Relaxed point defects in In10CuCd4Li4Ag5S24 (P-4)

Each is one defect in a periodic cell, named by the atoms that it adds and removes. Nearby atoms may have rearranged, and its site needn't be the most stable one. Unless it was free, the lattice is the bulk crystal's, which may come from another functional.

One Cu vacancy (Ag20Cd16Cu3In40Li16S96), relaxed in r2SCAN+rVV10:
191
Lattice="11.5589 0 0 0 11.5589 0 0 0 33.7841" pbc="T T T"
In 5.788 5.786 0.024
Cu 2.89 8.669 0.008
Cu 8.669 8.669 0
In 11.55 11.552 0.024
S 1.436 1.572 1.217
S 4.343 4.207 1.217
S 7.261 1.552 1.267
S 10.077 4.228 1.267
S 1.464 7.343 1.277
S 7.258 7.36 1.285
S 4.316 9.996 1.277
S 10.08 9.978 1.285
Cd 2.851 0.057 2.707
Cd 2.929 5.722 2.707
Cd 8.665 0 2.781
In 0.007 2.851 2.82
In 5.772 2.929 2.82
Cd 8.673 5.78 2.781
In 0.015 8.668 2.877
In 5.764 8.67 2.877
S 4.315 1.488 4.142
S 1.464 4.292 4.142
S 10.08 1.487 4.186
S 7.258 4.292 4.186
S 4.285 7.242 4.166
S 10.091 7.264 4.191
S 1.494 10.097 4.166
S 7.247 10.075 4.191
Li 2.89 2.89 5.598
Li 8.669 2.89 5.638
Li 2.89 8.669 5.619
Li 8.669 8.669 5.64
Cd 0.009 0.003 5.75
Cd 5.76 0.019 5.745
Cd 0.019 5.76 5.745
Cd 5.771 5.776 5.75
S 7.261 1.542 6.973
S 1.494 1.551 6.965
S 4.285 4.228 6.965
S 10.078 4.237 6.973
S 1.489 7.323 6.963
S 7.259 7.319 6.968
S 4.29 10.016 6.963
S 10.079 10.019 6.968
Ag 2.888 0 8.387
Ag 8.67 0 8.389
In 0.005 2.889 8.398
In 5.774 2.89 8.398
Ag 2.891 5.779 8.387
Ag 8.668 5.779 8.389
In 0.003 8.666 8.394
In 5.777 8.673 8.394
S 4.357 1.467 9.861
S 10.142 1.469 9.858
S 1.422 4.312 9.861
S 7.197 4.311 9.858
S 4.359 7.25 9.857
S 10.139 7.248 9.857
S 1.42 10.089 9.857
S 7.199 10.09 9.857
In 2.89 2.89 11.244
In 8.669 2.89 11.238
In 2.89 8.669 11.241
In 8.669 8.669 11.239
Ag 5.78 0 11.37
Ag 0 5.78 11.37
Ag 5.778 5.781 11.369
Ag 0.001 11.557 11.369
S 1.479 1.51 12.741
S 7.26 1.511 12.738
S 4.301 4.269 12.741
S 10.079 4.268 12.738
S 1.48 7.291 12.74
S 7.259 7.291 12.739
S 4.3 10.048 12.74
S 10.079 10.048 12.739
In 2.889 0 14.095
In 8.669 0 14.093
Li -0.001 2.89 14.081
Li 5.78 2.889 14.081
In 2.89 5.78 14.095
In 8.669 5.78 14.093
Li 0 8.669 14.08
Li 5.78 8.669 14.08
S 4.39 1.433 15.441
S 10.169 1.433 15.441
S 1.389 4.346 15.441
S 7.169 4.347 15.441
S 4.39 7.213 15.441
S 10.169 7.213 15.441
S 1.389 10.125 15.441
S 7.169 10.126 15.441
In 0 0 16.892
In 5.78 0 16.892
Ag 2.89 2.89 16.892
Ag 8.669 2.89 16.892
In 0 5.78 16.892
In 5.78 5.78 16.892
Ag 2.89 8.669 16.892
Ag 8.669 8.669 16.892
S 1.433 1.389 18.343
S 7.213 1.389 18.343
S 4.346 4.39 18.343
S 10.125 4.39 18.343
S 1.433 7.169 18.343
S 7.213 7.169 18.343
S 4.347 10.169 18.343
S 10.126 10.169 18.343
Li 2.889 -0.001 19.703
Li 8.669 0 19.704
In 0 2.89 19.689
In 5.78 2.889 19.689
Li 2.89 5.78 19.703
Li 8.669 5.78 19.704
In 0 8.669 19.691
In 5.78 8.669 19.691
S 4.269 1.479 21.043
S 10.048 1.48 21.044
S 1.51 4.301 21.043
S 7.291 4.3 21.044
S 4.268 7.26 21.046
S 10.048 7.259 21.045
S 1.511 10.079 21.046
S 7.291 10.079 21.045
Ag 0 0 22.414
Ag 5.781 0.001 22.415
Ag 5.78 5.78 22.414
Ag 11.557 5.778 22.415
In 2.89 2.89 22.54
In 8.669 2.89 22.543
In 2.89 8.669 22.546
In 8.669 8.669 22.545
S 1.467 1.422 23.923
S 7.25 1.42 23.927
S 4.312 4.357 23.923
S 10.089 4.359 23.927
S 1.469 7.197 23.926
S 7.248 7.199 23.927
S 4.311 10.142 23.926
S 10.09 10.139 23.927
In 2.89 0.005 25.386
In 8.673 0.003 25.39
Ag 0 2.891 25.397
Ag 5.779 2.888 25.397
In 2.889 5.774 25.386
In 8.666 5.777 25.39
Ag 0 8.668 25.395
Ag 5.779 8.67 25.395
S 4.228 1.494 26.82
S 10.016 1.489 26.821
S 1.551 4.285 26.82
S 7.323 4.29 26.821
S 4.237 7.261 26.811
S 10.019 7.259 26.816
S 1.542 10.078 26.811
S 7.319 10.079 26.816
Cd 0.019 0.019 28.039
Cd 5.776 0.009 28.034
Cd 0.003 5.771 28.034
Cd 5.76 5.76 28.039
Li 2.89 8.669 28.146
Li 8.669 8.669 28.144
Li 2.89 2.89 28.186
Li 8.669 2.89 28.165
S 1.488 1.464 29.642
S 7.242 1.494 29.618
S 4.292 4.315 29.642
S 10.097 4.285 29.618
S 7.264 7.247 29.593
S 1.487 7.258 29.599
S 4.292 10.08 29.599
S 10.075 10.091 29.593
In 8.67 0.015 30.907
In 8.668 5.764 30.907
In 2.929 0.007 30.965
In 2.851 5.772 30.965
Cd 0 8.673 31.003
Cd 5.78 8.665 31.003
Cd 0.057 2.929 31.077
Cd 5.722 2.851 31.077
S 9.996 1.464 32.507
S 7.343 4.316 32.507
S 4.228 7.261 32.517
S 9.978 7.258 32.499
S 1.552 10.077 32.517
S 7.36 10.08 32.499
S 4.207 1.436 32.567
S 1.572 4.343 32.567
Cu 8.669 2.89 33.776
In 11.552 5.788 33.76
In 5.786 11.55 33.76
